Relaxed structures from a DFT study of the reaction Si-O + NH3 → Si-NH2 + H-O of one molecule with one Si-O bond in amorphous SiOCN with 11% H (modelled as Si40O40N18C10H14)

They can include metastable forms, forms that only their symmetry keeps from distorting, and reference structures, such as a clean host or a free molecule. Many lattices were held, and may come from another functional. Learned potentials proposed many of the starting structures, and made any amorphous part.

A cell of the film with the gas or its products, at a minimum along the reaction's path (10 C, 17 H, 19 N, 40 O and 40 Si atoms), relaxed in r2SCAN+rVV10:
126
Lattice="11.8071 -0.0246 -0.1788 -0.0242 11.4162 0.0065 -0.1796 0.0069 11.4107" pbc="T T T"
O 10.492 7.281 -0.116
Si 5.129 6.103 -0.003
O 5.805 7.621 0
Si 9.96 10.027 -0.048
C 0.657 0.693 0.098
C 2.171 3.381 0.096
Si 8.938 7.452 0.346
Si 7.625 4.664 0.38
C 3.244 6.478 0.395
Si 10.698 3.829 0.506
H 3.73 10.496 0.569
N 1.453 9.241 0.689
C 4.188 9.515 0.676
O 3.955 1.198 0.812
Si 1.198 2.232 1.148
N 6.022 4.99 1.086
Si 2.872 8.315 1.17
C 9.105 4.217 1.416
Si 2.565 5.01 1.371
H 5.045 9.599 1.357
Si 0.603 10.563 1.423
O 11.674 2.981 1.546
N 10.761 9.911 1.469
H 8.962 3.269 1.953
N 9.107 7.577 2.033
H 9.216 5.008 2.17
Si 3.785 1.558 2.378
O 2.228 2.11 2.442
O 3.789 4.675 2.428
H 0.245 5.311 2.416
Si 5.324 4.149 2.456
O 5.056 2.527 2.623
H 8.258 7.618 2.613
H 5.833 7.823 2.636
Si 10.372 8.624 2.559
C 1.287 5.436 2.706
O 2.639 7.987 2.745
O 1.195 10.989 2.887
O -0.051 7.855 2.974
O 3.723 0.333 3.433
Si 1.36 7.169 3.352
H 1.484 4.703 3.499
N 6.348 7.794 3.518
H 8.329 1.661 3.656
N 6.336 4.338 3.799
H 6.411 8.764 3.833
H 6.74 5.268 3.919
O 9.798 9.147 3.993
H 9.227 3.119 4.068
Si 2.242 11.361 4.127
H 5.726 7.339 4.191
C 8.544 2.362 4.478
H 1.585 2.202 4.623
O 10.284 0.154 4.932
O 2.485 9.973 4.946
Si 6.996 3.268 5.001
O 1.51 7.447 4.957
C 1.611 1.295 5.242
Si 10.352 9.982 5.252
H 0.554 1.037 5.384
H 8.406 7.342 5.403
Si 9.48 1.355 5.713
O 5.951 2.23 5.718
Si 1.519 8.908 5.681
O 0.049 9.562 5.733
O 7.465 4.33 6.103
H 0.658 6.23 6.206
N 8.029 7.012 6.285
O 9.424 9.668 6.54
O 10.612 2.138 6.597
O 8.415 0.626 6.716
O 9.892 4.934 6.666
Si 8.354 5.419 6.843
Si 2.258 1.838 6.923
N 0.684 5.576 6.98
N 6.74 9.68 6.98
O 3.823 1.469 7.05
O 2.309 3.462 7.104
Si 5.373 1.872 7.197
O 5.486 7.3 7.177
Si 6.968 7.975 7.218
O 1.985 8.612 7.177
O 3.5 5.802 7.293
Si 8.245 10.527 7.26
Si 2.139 4.984 7.622
Si 11.139 5.059 7.693
O 3.975 10.199 7.807
O 5.986 0.555 7.923
Si 11.434 2.03 8.001
Si 5.556 10.416 8.091
N 1.141 1.224 8.15
O 5.736 3.116 8.168
Si 4.514 6.613 8.291
O 7.915 5.288 8.392
Si 2.788 9.253 8.413
N -0.106 3.654 8.767
O 10.601 6.136 8.812
N 7.495 7.817 8.864
O 8.389 10.417 8.875
O 10.588 1.066 9
N 2.021 5.207 9.347
C 3.605 7.895 9.335
N 1.682 10.117 9.446
Si 7.234 6.269 9.491
Si 5.757 3.808 9.623
C 5.441 5.628 9.606
Si 1.551 0.408 9.676
Si 7.539 9.296 9.722
N 5.873 9.815 9.698
O 3.004 1.124 9.88
Si 2.349 6.73 10.115
N 0.795 7.48 10.137
Si 0.917 4.159 10.162
O 10.962 9.702 10.238
Si 11.225 6.467 10.272
O 4.641 3.064 10.519
O 7.133 3.645 10.534
Si 0.68 9.141 10.487
Si 10.556 1.151 10.623
Si 4.778 8.798 10.578
O 10.085 2.674 10.876
Si 3.385 2.227 11
N 11.551 4.955 11.028
N 7.913 6.163 11.058
O 9.395 0.175 11.172
N 8.386 9.052 11.173

A cell of the film with the gas or its products, at a minimum along the reaction's path (10 C, 17 H, 19 N, 40 O and 40 Si atoms), relaxed in r2SCAN+rVV10:
126
Lattice="11.8071 -0.0246 -0.1788 -0.0242 11.4162 0.0065 -0.1796 0.0069 11.4107" pbc="T T T"
Si 10.003 10.094 -0.117
C 0.664 0.769 0.11
C 2.211 3.486 0.152
Si 8.991 7.527 0.215
Si 7.688 4.815 0.267
Si 10.7 3.934 0.406
C 3.335 6.583 0.362
H 3.815 10.613 0.622
N 1.499 9.328 0.678
C 4.257 9.618 0.668
N 6.167 5.286 0.985
Si 1.138 2.317 1.124
Si 2.932 8.413 1.15
O 4.327 1.955 1.334
C 9.135 4.354 1.314
Si 2.708 5.074 1.34
H 5.117 9.637 1.349
N 10.772 9.945 1.415
Si 0.608 10.612 1.442
O 11.623 3.093 1.482
H 8.976 3.422 1.87
N 9.116 7.624 1.921
H 9.272 5.154 2.054
O 4.003 4.627 2.282
H 0.433 5.219 2.423
O 1.982 2.042 2.48
H 8.257 7.721 2.461
Si 10.405 8.636 2.482
H 6.539 2.875 2.617
Si 5.605 4.966 2.586
C 1.456 5.462 2.705
O 2.674 8.053 2.721
Si 3.564 1.779 2.771
O -0.03 7.832 2.902
O 1.1 10.926 2.97
O 3.614 0.259 3.341
N 6.51 3.664 3.266
Si 1.405 7.202 3.312
H 1.711 4.771 3.522
H 8.764 1.757 3.595
N 5.662 6.263 3.671
H 4.9 6.925 3.762
H 3.895 3.609 3.947
O 9.844 9.145 3.929
O 3.965 2.654 4.066
H 9.537 3.239 4.123
Si 2.213 11.288 4.157
C 8.867 2.436 4.457
H 6.254 6.257 4.496
H 1.252 2.003 4.818
Si 7.214 3.23 4.794
O 10.427 0.143 4.904
O 1.538 7.427 4.931
O 2.512 9.903 4.945
Si 10.396 9.968 5.201
C 1.633 1.151 5.399
H 8.584 7.596 5.385
O 7.481 4.603 5.61
Si 9.716 1.387 5.705
O 6.273 2.268 5.727
Si 1.541 8.865 5.695
O 0.054 9.475 5.743
H 0.723 0.666 5.769
H 0.652 6.224 6.138
N 8.033 7.157 6.114
O 9.416 9.694 6.455
O 10.888 2.118 6.584
O 9.881 4.985 6.614
Si 8.34 5.533 6.607
O 8.59 0.718 6.685
N 6.767 9.814 6.904
O 3.997 1.634 7.017
Si 2.418 1.917 6.953
O 2.354 3.555 7.011
N 0.687 5.637 6.964
O 5.512 7.405 7.08
Si 6.988 8.102 7.097
Si 5.559 1.991 7.151
O 3.505 5.919 7.244
O 2.017 8.664 7.202
Si 8.295 10.622 7.191
Si 2.165 5.063 7.585
Si 11.133 5.115 7.661
O 4.008 10.341 7.776
O 6.104 0.667 7.915
Si 11.633 2.098 8.039
Si 5.604 10.543 8.035
O 5.861 3.257 8.105
O 7.809 5.375 8.128
Si 4.547 6.732 8.216
N 1.422 1.418 8.355
Si 2.837 9.371 8.398
N 7.536 7.921 8.733
N -0.044 3.744 8.759
O 10.61 6.21 8.771
O 8.452 10.499 8.8
O 10.735 1.111 8.964
N 2.091 5.29 9.32
Si 7.279 6.357 9.319
C 3.668 8.01 9.296
C 5.484 5.749 9.524
N 1.766 10.231 9.468
Si 5.778 3.927 9.567
Si 7.583 9.38 9.628
N 5.93 9.937 9.63
Si 1.703 0.509 9.865
Si 2.418 6.828 10.079
N 0.856 7.57 10.089
Si 0.993 4.252 10.155
Si 11.28 6.557 10.214
O 11.025 9.784 10.192
O 4.626 3.173 10.407
O 3.14 1.047 10.455
O 7.144 3.747 10.482
Si 4.834 8.947 10.526
Si 0.743 9.231 10.466
Si 10.597 1.219 10.579
O 10.11 2.751 10.787
N 8.042 6.238 10.846
N 11.599 5.051 10.98
O 9.429 0.243 11.112
N 8.435 9.123 11.071
Si 3.529 2.414 11.269
Si 5.045 6.294 11.308
O 10.39 7.388 11.251
O 5.734 7.795 11.296

A cell of the film after the reaction (10 C, 17 H, 19 N, 40 O and 40 Si atoms), relaxed in r2SCAN+rVV10:
126
Lattice="11.8071 -0.0246 -0.1788 -0.0242 11.4162 0.0065 -0.1796 0.0069 11.4107" pbc="T T T"
Si 10.005 10.104 -0.113
C 0.671 0.776 0.118
C 2.201 3.483 0.127
Si 8.992 7.538 0.215
Si 7.69 4.833 0.285
Si 10.709 3.946 0.412
C 3.331 6.593 0.357
H 3.813 10.62 0.624
N 1.5 9.337 0.676
C 4.255 9.625 0.666
N 6.181 5.309 1.011
Si 1.149 2.328 1.131
Si 2.932 8.416 1.148
O 4.326 1.921 1.298
C 9.145 4.366 1.321
Si 2.697 5.063 1.311
H 5.114 9.642 1.349
N 10.776 9.949 1.417
Si 0.61 10.62 1.439
O 11.63 3.101 1.487
H 8.992 3.429 1.869
N 9.116 7.633 1.92
O 4.005 4.538 2.148
H 9.282 5.159 2.069
O 2.01 2.093 2.488
H 0.483 5.121 2.545
H 8.256 7.74 2.456
Si 10.413 8.633 2.478
H 6.705 2.919 2.565
Si 5.545 4.913 2.585
C 1.505 5.449 2.734
O 2.67 8.061 2.719
Si 3.588 1.793 2.752
O -0.03 7.813 2.883
O 1.091 10.95 2.967
N 6.541 3.659 3.25
O 3.611 0.256 3.307
Si 1.409 7.196 3.306
H 1.886 4.808 3.544
H 8.766 1.772 3.595
N 5.515 6.188 3.697
H 4.699 6.778 3.815
O 9.862 9.139 3.932
O 4.011 2.709 4.006
H 9.536 3.25 4.144
Si 2.218 11.303 4.142
C 8.865 2.441 4.465
H 6.116 6.219 4.513
H 4.7 2.387 4.611
H 1.297 2.04 4.796
Si 7.223 3.249 4.785
O 10.418 0.147 4.898
O 1.529 7.443 4.923
O 2.512 9.921 4.937
Si 10.401 9.973 5.2
C 1.646 1.177 5.382
H 8.594 7.599 5.393
O 7.471 4.593 5.641
H 0.72 0.708 5.731
Si 9.712 1.387 5.707
O 6.188 2.3 5.682
Si 1.544 8.879 5.688
O 0.062 9.499 5.754
H 0.654 6.228 6.127
N 8.033 7.159 6.115
O 9.416 9.702 6.452
O 10.879 2.117 6.587
O 9.881 4.993 6.61
Si 8.341 5.54 6.616
O 8.572 0.723 6.675
N 6.765 9.817 6.901
O 3.996 1.66 6.997
Si 2.406 1.93 6.953
O 2.349 3.563 7.025
N 0.688 5.647 6.957
O 5.515 7.406 7.082
Si 6.988 8.104 7.098
Si 5.556 2.006 7.168
O 3.51 5.926 7.246
O 2.029 8.671 7.191
Si 8.292 10.625 7.188
Si 2.166 5.077 7.583
Si 11.135 5.125 7.657
O 4.006 10.356 7.774
O 6.104 0.673 7.899
Si 11.627 2.104 8.04
Si 5.603 10.546 8.033
O 5.895 3.263 8.11
O 7.817 5.385 8.138
Si 4.549 6.738 8.221
N 1.413 1.419 8.346
Si 2.837 9.379 8.394
N 7.537 7.931 8.735
N -0.052 3.752 8.753
O 10.612 6.218 8.769
O 8.449 10.511 8.798
O 10.735 1.119 8.973
N 2.083 5.302 9.316
Si 7.281 6.368 9.327
C 3.67 8.02 9.292
C 5.488 5.757 9.531
N 1.762 10.236 9.461
Si 5.789 3.939 9.576
Si 7.583 9.39 9.629
N 5.929 9.947 9.628
Si 1.702 0.514 9.858
Si 0.987 4.259 10.146
Si 2.418 6.839 10.077
N 0.855 7.58 10.085
Si 11.282 6.567 10.212
O 11.025 9.797 10.193
O 3.144 1.055 10.421
O 4.625 3.178 10.389
O 7.146 3.758 10.502
Si 4.832 8.954 10.526
Si 0.742 9.24 10.466
Si 10.604 1.23 10.589
O 10.117 2.761 10.795
N 8.044 6.249 10.85
N 11.603 5.062 10.98
O 9.434 0.254 11.12
N 8.436 9.136 11.072
Si 3.527 2.416 11.25
O 10.39 7.401 11.247
Si 5.05 6.301 11.325
O 5.736 7.804 11.294

A cell of the film with the gas or its products, at a minimum along the reaction's path (10 C, 17 H, 19 N, 40 O and 40 Si atoms), relaxed in r2SCAN+rVV10:
126
Lattice="11.2097 -0.1051 0.1623 -0.1026 11.5566 -0.0833 0.1609 -0.0828 11.475" pbc="T T T"
C 6.152 0.17 0.236
Si 4.494 4.316 0.2
Si 5.169 7.019 0.203
O 10.286 9.022 0.496
Si 0.548 9.8 0.488
O 11.141 1.185 0.574
Si 8.244 7.185 0.638
Si 3.409 9.174 0.551
N 1.794 8.632 0.661
C 6.716 6.139 0.779
Si 7.895 0.204 0.921
Si 4.424 0.418 0.963
O 4.463 8.099 1.177
O 8.666 1.61 1.301
H 10.769 3.852 1.293
O 3.752 10.527 1.389
H 2.373 3.068 1.549
H 1.596 8.039 1.468
Si 10.232 1.671 1.808
N 4.884 4.248 1.929
O 0.518 10.416 2.023
N 10.868 3.233 2.096
O 8.867 7.211 2.103
O 4.408 1.51 2.174
O 7.805 10.874 2.218
Si 6.176 5.324 2.336
N 2.562 3.097 2.55
H 2.223 3.981 2.942
N 7.671 4.638 2.881
H 2.026 2.335 2.969
Si 4.422 2.969 3.105
Si 8.737 5.982 3.141
N 10.473 0.734 3.221
O 10.189 5.37 3.336
O 5.817 6.446 3.503
Si 10.876 10.697 3.507
Si 11.05 4.039 3.562
O 6.871 8.891 3.609
Si 7.907 10.136 3.65
O 5.954 2.807 3.813
H 0.765 7.908 3.887
N 9.56 9.608 3.915
O 8.398 2.057 3.981
Si 7.434 3.365 4.029
O 1.126 4.967 3.986
Si 6.676 7.501 4.423
Si 9.844 1.6 4.538
C 8.415 6.878 4.649
O 10.754 2.937 4.719
O 0.576 10.936 4.749
C 0.295 7.686 4.856
C 3.636 3.265 5.005
Si 9.699 8.208 4.978
O 7.436 11.018 4.962
H 2.711 2.658 5.071
Si 0.618 5.893 5.307
N 7.896 4.041 5.54
H 4.354 2.686 5.611
H 0.807 8.34 5.579
Si 8.71 5.542 5.828
O 5.888 7.816 5.798
N 9.806 0.602 5.918
O 4.104 6.004 6.108
N 10.377 5.237 6.233
Si 0.098 -0.013 6.253
Si 8.212 0.174 6.349
Si 3.224 4.637 6.299
O 1.756 5.41 6.354
O 9.219 8.659 6.483
O 7.417 1.562 6.689
O 0.854 1.278 6.872
Si 4.877 7.191 6.894
Si 7.791 3.127 6.985
O 7.972 6.104 7.125
O 0.078 10.426 7.358
O 4.166 8.44 7.639
O 8.262 10.792 7.579
H 3.353 11.31 7.668
O 3.346 3.924 7.803
Si 10.528 4.46 7.761
H 1.597 7.654 7.822
N 9.22 3.356 7.937
Si 8.654 9.228 7.883
O 0.585 3.631 8.009
N 6.594 3.859 7.983
O 5.548 6.353 8.09
Si 6.918 5.535 8.192
Si 0.652 2.036 8.317
O 7.22 8.693 8.478
N 3.181 10.845 8.551
C 1.656 8.3 8.705
Si 3.291 9.163 8.819
Si 0.319 9.56 8.778
O 10.582 5.684 8.866
N 2.108 1.704 9.128
O 4.805 2.096 9.05
Si 3.355 2.905 9.091
C 9.835 8.673 9.231
Si 6.205 2.856 9.319
N 10.458 1.511 9.49
O 7.553 1.899 9.482
Si 9.059 2.585 9.499
C 7.787 6.158 9.63
Si 9.575 6.707 9.613
H 1.503 7.657 9.585
Si 7.072 7.837 9.843
Si 2.528 0.193 9.897
O 5.55 7.733 10.289
C 0.8 10.748 10.268
O 3.699 9.32 10.415
Si 10.713 0.326 10.744
H 6.358 0.598 10.745
N 6.072 3.842 10.71
N 8.881 3.765 10.784
C 3.164 3.527 10.859
H 2.409 4.323 10.911
H 9.726 4.319 10.928
Si 7.47 4.846 10.922
Si 9.307 9.39 10.878
N 9.105 11.079 11.081
O 3.482 0.611 11.195
H 2.732 2.621 11.277
O 9.723 6.49 11.259
N 7.9 8.509 11.259
H 6.167 10.578 11.326
O 4.241 5.794 11.398

A cell of the film with the gas or its products, at a minimum along the reaction's path (10 C, 17 H, 19 N, 40 O and 40 Si atoms), relaxed in r2SCAN+rVV10:
126
Lattice="11.2097 -0.1051 0.1623 -0.1026 11.5566 -0.0833 0.1609 -0.0828 11.475" pbc="T T T"
H 2.484 2.631 0.033
Si 5.102 6.986 0.187
Si 4.388 4.264 0.365
O 10.295 8.975 0.429
Si 3.398 9.194 0.447
Si 0.529 9.811 0.414
Si 4.531 0.301 0.491
O 11.149 1.14 0.5
Si 8.223 7.16 0.624
N 1.788 8.665 0.568
Si 7.905 0.175 0.822
C 6.666 6.154 0.791
H 0.075 3.767 1.082
O 4.408 8.107 1.121
O 8.695 1.583 1.216
O 3.787 10.576 1.206
H 1.599 8.028 1.342
O 4.684 1.602 1.42
Si 10.27 1.64 1.748
O 0.47 10.417 1.958
N 11.105 3.117 2.085
N 4.725 4.42 2.128
O 8.876 7.147 2.077
H 4.009 1.705 2.152
O 7.731 10.9 2.159
Si 6.122 5.409 2.366
H 2.368 2.746 2.571
N 7.573 4.631 2.896
Si 8.727 5.918 3.117
N 10.372 0.7 3.172
N 3.07 2.453 3.248
O 10.15 5.234 3.259
Si 10.823 10.683 3.448
Si 11.115 3.976 3.543
O 5.751 6.5 3.541
Si 4.344 3.561 3.636
O 6.838 8.906 3.566
Si 7.859 10.164 3.594
H 0.644 7.823 3.782
O 8.294 2.058 3.945
O 5.812 2.838 3.931
N 9.502 9.603 3.858
H 2.606 1.98 4.02
Si 7.338 3.363 4.049
O 1.11 4.936 4.058
Si 6.662 7.537 4.411
Si 9.749 1.58 4.482
C 8.376 6.853 4.602
O 10.67 2.901 4.675
O 0.517 10.935 4.693
C 0.212 7.669 4.782
Si 9.636 8.204 4.927
O 7.376 11.03 4.916
Si 0.496 5.892 5.297
C 4.036 4.055 5.447
H 0.779 8.336 5.448
N 7.767 4.038 5.561
H 3.967 3.008 5.805
H 5.041 4.336 5.811
Si 8.604 5.535 5.81
O 5.89 7.849 5.791
N 9.731 0.593 5.875
N 10.25 5.214 6.182
Si 8.143 0.166 6.324
Si 11.232 -0.138 6.361
O 3.623 6.593 6.44
O 9.129 8.646 6.424
O 1.504 5.504 6.499
O 7.337 1.547 6.688
Si 3.059 5.066 6.668
O 0.789 1.229 6.858
Si 7.68 3.118 7.009
Si 4.878 7.435 6.972
O 7.903 6.119 7.116
O 11.167 10.276 7.44
O 8.192 10.766 7.544
H 1.683 7.808 7.572
Si 10.422 4.452 7.708
O 4.428 8.77 7.735
H 3.558 11.393 7.662
Si 8.613 9.204 7.846
N 9.112 3.362 7.937
O 0.478 3.613 7.891
N 6.5 3.873 8.022
O 5.486 6.361 8.002
O 3.169 4.268 8.134
Si 6.849 5.545 8.184
Si 0.546 2.047 8.259
N 2.962 10.91 8.325
C 1.697 8.332 8.534
O 7.193 8.665 8.477
Si 3.272 9.285 8.741
Si 0.29 9.526 8.684
O 10.513 5.654 8.828
N 1.988 1.815 9.116
O 4.645 2.236 9.062
C 9.813 8.62 9.175
Si 3.2 3.043 9.255
H 1.573 7.568 9.314
N 10.363 1.516 9.45
Si 6.086 2.895 9.378
O 7.436 1.921 9.488
Si 8.959 2.588 9.498
C 7.714 6.13 9.632
Si 9.513 6.668 9.584
Si 2.409 0.237 9.711
Si 7.032 7.818 9.846
C 0.756 10.74 10.154
O 5.503 7.687 10.268
O 3.701 9.369 10.319
H 6.602 0.12 10.365
Si 10.683 0.311 10.668
N 8.792 3.749 10.796
N 5.974 3.821 10.82
Si 9.31 9.343 10.822
O 3.502 0.526 10.878
Si 7.384 4.827 10.95
H 9.644 4.275 10.993
N 9.127 11.027 11.029
C 3.033 3.473 11.085
H 2.277 4.261 11.201
O 9.679 6.452 11.226
N 7.893 8.483 11.238
H 6.363 10.288 11.31
C 6.323 11.391 11.323
O 4.186 5.742 11.438

A cell of the film after the reaction (10 C, 17 H, 19 N, 40 O and 40 Si atoms), relaxed in r2SCAN+rVV10:
126
Lattice="11.2097 -0.1051 0.1623 -0.1026 11.5566 -0.0833 0.1609 -0.0828 11.475" pbc="T T T"
H 2.445 2.698 0.042
Si 5.118 7.006 0.203
Si 4.368 4.29 0.366
O 10.311 8.967 0.427
Si 0.54 9.811 0.418
Si 4.519 0.312 0.506
O 11.134 1.129 0.504
Si 3.414 9.213 0.47
Si 8.236 7.151 0.627
N 1.808 8.672 0.574
Si 7.917 0.144 0.822
C 6.673 6.154 0.795
H 0.057 3.751 1.05
O 4.445 8.144 1.136
O 8.675 1.565 1.214
O 3.78 10.604 1.239
H 1.616 8.024 1.338
O 4.617 1.674 1.402
Si 10.253 1.638 1.748
H 5.37 1.754 2.01
O 0.478 10.41 1.962
N 11.042 3.128 2.058
N 4.739 4.393 2.116
O 8.899 7.132 2.075
O 7.728 10.882 2.162
Si 6.123 5.395 2.365
H 2.886 1.825 2.665
N 7.579 4.625 2.892
Si 8.738 5.907 3.119
N 10.366 0.689 3.167
O 10.153 5.219 3.294
N 2.971 2.502 3.409
Si 10.827 10.679 3.449
Si 11.149 3.963 3.52
O 5.752 6.492 3.535
Si 4.311 3.511 3.616
O 6.84 8.9 3.572
Si 7.868 10.151 3.601
O 5.83 2.788 3.845
H 0.66 7.83 3.804
O 8.318 2.062 3.947
N 9.508 9.592 3.859
Si 7.344 3.354 4.039
O 1.124 4.947 4.039
H 2.404 2.281 4.219
Si 6.66 7.527 4.412
Si 9.774 1.58 4.483
C 8.374 6.846 4.601
O 10.715 2.886 4.664
O 0.519 10.93 4.693
C 0.214 7.661 4.795
Si 9.64 8.192 4.929
O 7.387 11.029 4.916
Si 0.496 5.877 5.285
C 4.109 4.105 5.417
H 0.77 8.32 5.478
N 7.75 4.031 5.556
H 5.093 4.535 5.671
H 4.197 3.09 5.849
Si 8.604 5.523 5.804
O 5.882 7.841 5.789
N 9.742 0.596 5.878
N 10.249 5.198 6.176
Si 8.155 0.166 6.324
Si 11.242 -0.142 6.363
O 9.131 8.642 6.424
O 1.513 5.473 6.475
O 3.604 6.615 6.462
Si 3.077 5.066 6.645
O 7.337 1.541 6.687
O 0.798 1.221 6.867
Si 7.671 3.114 7.007
Si 4.875 7.444 6.98
O 7.904 6.108 7.112
O 11.185 10.268 7.44
O 8.206 10.766 7.544
H 1.723 7.799 7.609
Si 10.418 4.444 7.704
H 3.553 11.42 7.671
O 4.445 8.783 7.75
Si 8.624 9.202 7.847
N 9.104 3.356 7.935
O 0.472 3.606 7.894
N 6.493 3.873 8.019
O 5.488 6.365 8.002
O 3.176 4.258 8.107
Si 6.847 5.544 8.18
Si 0.542 2.043 8.264
N 2.993 10.932 8.362
O 7.205 8.668 8.483
C 1.725 8.342 8.561
Si 0.307 9.524 8.688
O 10.514 5.647 8.821
Si 3.298 9.304 8.765
N 1.982 1.821 9.127
O 4.636 2.236 9.068
Si 3.193 3.055 9.249
C 9.827 8.613 9.172
Si 6.075 2.903 9.378
H 1.6 7.591 9.354
N 10.354 1.51 9.45
O 7.422 1.922 9.493
Si 8.949 2.586 9.498
C 7.717 6.129 9.628
Si 9.518 6.66 9.58
Si 2.411 0.256 9.734
Si 7.039 7.815 9.847
C 0.764 10.743 10.161
O 5.51 7.693 10.274
O 3.73 9.408 10.345
H 6.58 0.156 10.404
Si 10.68 0.306 10.667
N 8.779 3.743 10.798
N 5.957 3.838 10.814
Si 9.324 9.327 10.82
O 3.488 0.573 10.924
Si 7.377 4.83 10.947
H 9.633 4.261 11.01
N 9.125 11.011 11.022
C 3.018 3.516 11.065
H 2.277 4.321 11.167
O 9.686 6.445 11.221
N 7.905 8.475 11.241
H 6.347 10.288 11.311
C 6.313 11.39 11.355
O 4.181 5.779 11.469

A cell of the film with the gas or its products, at a minimum along the reaction's path (10 C, 17 H, 19 N, 40 O and 40 Si atoms), relaxed in r2SCAN+rVV10:
126
Lattice="11.6475 0.0188 0.1176 0.0186 11.5256 -0.0268 0.1177 -0.0266 11.4698" pbc="T T T"
H 6.267 3.138 0.064
O 0.266 4.11 0.322
Si 7.564 4.994 0.339
N 4.206 5.781 0.339
O 0.08 6.888 0.616
Si 5.374 7.061 0.57
Si 8.184 7.753 0.736
O 7.575 9.243 0.654
C 9.415 5.069 0.766
O 0.192 0.745 0.866
Si 10.465 3.54 0.946
N 6.687 3.575 0.89
Si 8.236 10.727 0.882
N 6.972 6.517 0.957
H 3.847 8.865 1.005
Si 11.332 10.756 1.234
C 4.559 8.33 1.641
Si 3.541 5.098 1.784
O 1.928 5.248 1.794
N 9.744 10.442 1.803
O 4.141 3.612 2.029
Si 0.831 6.465 2.032
H 5.28 9.084 1.963
O 7.324 11.498 1.968
N 9.165 7.627 2.114
O 0.807 10.183 2.111
Si 5.735 3.217 2.297
Si 9.443 5.951 2.45
H 11.45 2.17 2.76
C 10.731 2.998 2.768
N 1.818 7.733 2.804
O 5.688 1.688 2.864
Si 9.623 9.08 2.888
O 3.988 6.031 3.049
Si 3.572 7.634 3.032
H 9.79 2.58 3.16
Si 6.471 0.329 3.335
C 11.085 5.975 3.26
Si 0.959 9.148 3.328
O 8.388 5.228 3.42
O 6.271 4.132 3.482
O 5.447 10.607 3.6
N 11 8.765 3.874
O 8.38 9.276 3.924
Si 11.254 4.328 4.039
H 1.984 4.082 4.277
Si 6.997 5.269 4.417
O 6.792 6.938 4.376
N 4.005 8.312 4.542
O 1.704 9.975 4.503
H 8.55 0.361 4.612
Si 10.797 7.227 4.633
N 1.126 4.295 4.778
C 7.507 0.564 4.899
H 4.524 5.197 4.908
Si 7.836 8.086 4.92
Si 5.061 9.667 4.881
H 7.478 1.621 5.205
O 10.302 4.454 5.383
N 9.256 7.106 5.444
N 5.355 5.01 5.473
O 0.32 6.905 5.588
H 5.342 4.021 5.721
O 7.754 4.857 5.849
Si 1.234 5.592 5.912
O 2.761 6.149 5.851
C 6.684 9.247 5.895
Si 3.42 7.614 6.039
Si 2.34 10.212 5.956
N 4.039 10.567 5.959
Si 9.235 5.432 6.137
H 5.274 5.559 6.33
Si 7.174 11.065 6.417
O 1.503 11.415 6.71
O 4.782 7.327 6.851
N 2.394 8.713 6.876
O 5.877 0.254 7.261
Si 6.067 8.238 7.281
H 3.737 2.011 7.392
O 0.825 5.205 7.426
Si 4.667 10.754 7.57
O 8.298 11.122 7.583
N 9.712 5.272 7.781
H 2.375 3.054 7.871
O 6.96 7.072 8.042
C 2.942 2.153 8.138
Si 1.912 0.583 8.195
H 9.104 5.779 8.428
N 5.467 9.399 8.353
Si 2.419 9.141 8.542
Si 11.221 4.981 8.553
C 3.206 10.864 8.71
O 9.635 1.45 8.855
O 4.818 5.73 9.035
O 0.874 9.239 8.969
Si 8.984 11.468 9.008
O 10.113 10.301 9.076
N 11.697 3.475 9.31
Si 6.326 6.338 9.374
C 0.548 0.584 9.528
H 7.533 4.354 9.478
O 3.324 8.228 9.56
Si 10.882 2.012 9.734
Si 11.57 10.381 9.741
O 11.213 5.996 9.837
Si 4.874 8.787 9.82
Si 3.619 2.32 9.88
O 2.343 4.938 10.055
N 7.343 5.154 10.084
O 4.556 3.57 10.223
Si 3.967 5.087 10.267
O 4.573 1.084 10.355
N 5.871 7.602 10.447
Si 3.827 11.183 10.408
Si 1.244 3.791 10.461
H 7.054 11.194 10.538
C 8.071 0.028 10.701
H 7.97 1.101 10.917
N 2.191 2.408 10.883
O 4.839 10.032 10.877
O 9.376 7.472 10.977
Si 1.415 0.9 11.145
O 10.246 2.347 11.257
Si 10.563 6.355 11.28
O 11.503 9.955 11.294
O 2.593 11.32 11.447
